Relaxed structures: P-3m1 MgI2(0001) on R-3 SbI3(0001)

3 cells of MgI2(0001) on 1 of SbI3(0001), with [01-10] along [1-210]; the film is strained by +3.2% and +3.2% in the plane and −1.9% along its normal. The learned potential PET-MAD placed the film on the substrate, for up to three pairs of terminations. DFT then relaxed up to 6 Å on each side of the interface, with the rest of the substrate held and the rest of the film rigid, and the same atoms of each slab alone.

The interface (36 I, 9 Mg and 6 Sb atoms), relaxed in r2SCAN+rVV10:
51
Lattice="7.4315 0 0 -3.7157 6.4359 0 0 0 51.2" pbc="T T F"
I 1.218 2.159 6.895
I -2.451 4.308 6.894
I 1.245 6.409 6.895
Sb 0.004 4.295 8.636
Sb 0.005 0.001 8.675
I -1.205 2.13 10.421
I 2.479 4.321 10.419
I -1.262 6.42 10.424
I 4.919 0.023 13.76
I 1.276 2.164 13.76
I 4.952 4.249 13.76
Sb 3.716 2.145 15.503
Sb 0 4.291 15.563
I -1.237 2.187 17.306
I 2.44 4.271 17.306
I -1.203 6.413 17.306
I 4.969 0.006 20.63
I 1.228 2.111 20.635
I 4.922 4.297 20.64
Sb 3.703 2.138 22.41
Sb 3.703 6.428 22.389
I 2.469 0.001 24.154
I 6.16 2.128 24.161
I 2.47 4.27 24.154
I 1.203 2.137 27.605
I 4.928 4.279 27.603
I 1.203 6.422 27.605
Mg 6.164 2.138 29.216
Mg 2.441 4.28 29.214
Mg -1.269 6.419 29.216
I 3.682 2.131 30.828
I -0.032 4.277 30.843
I 3.683 6.421 30.831
I 1.196 2.123 34.325
I 4.911 4.269 34.325
I 1.196 6.414 34.325
Mg 6.151 2.124 35.945
Mg 2.435 4.27 35.945
Mg -1.281 6.415 35.945
I 3.673 2.123 37.566
I -0.043 4.268 37.566
I 3.673 6.414 37.566
I 1.192 2.116 41.08
I 4.907 4.261 41.08
I 1.192 6.407 41.08
Mg 6.147 2.116 42.695
Mg 2.431 4.262 42.695
Mg -1.285 6.407 42.695
I 3.671 2.116 44.306
I -0.045 4.261 44.306
I 3.671 6.407 44.306

The strained slab of P-3m1 MgI2(0001) alone (18 I and 9 Mg atoms), relaxed in r2SCAN+rVV10:
27
Lattice="7.4315 0 0 -3.7157 6.4359 0 0 0 30.24" pbc="T T F"
I 1.195 2.124 6.762
I 4.911 4.269 6.762
I 1.195 6.414 6.762
Mg 6.151 2.124 8.372
Mg 2.435 4.27 8.372
Mg -1.281 6.415 8.372
I 3.673 2.123 9.991
I -0.043 4.268 9.991
I 3.673 6.413 9.991
I 1.196 2.123 13.496
I 4.911 4.269 13.496
I 1.196 6.414 13.496
Mg 6.151 2.124 15.117
Mg 2.435 4.27 15.117
Mg -1.281 6.415 15.117
I 3.673 2.123 16.737
I -0.043 4.268 16.737
I 3.673 6.414 16.737
I 1.192 2.116 20.251
I 4.907 4.261 20.251
I 1.192 6.407 20.251
Mg 6.147 2.116 21.867
Mg 2.431 4.262 21.867
Mg -1.285 6.407 21.867
I 3.671 2.116 23.478
I -0.045 4.261 23.478
I 3.671 6.407 23.478
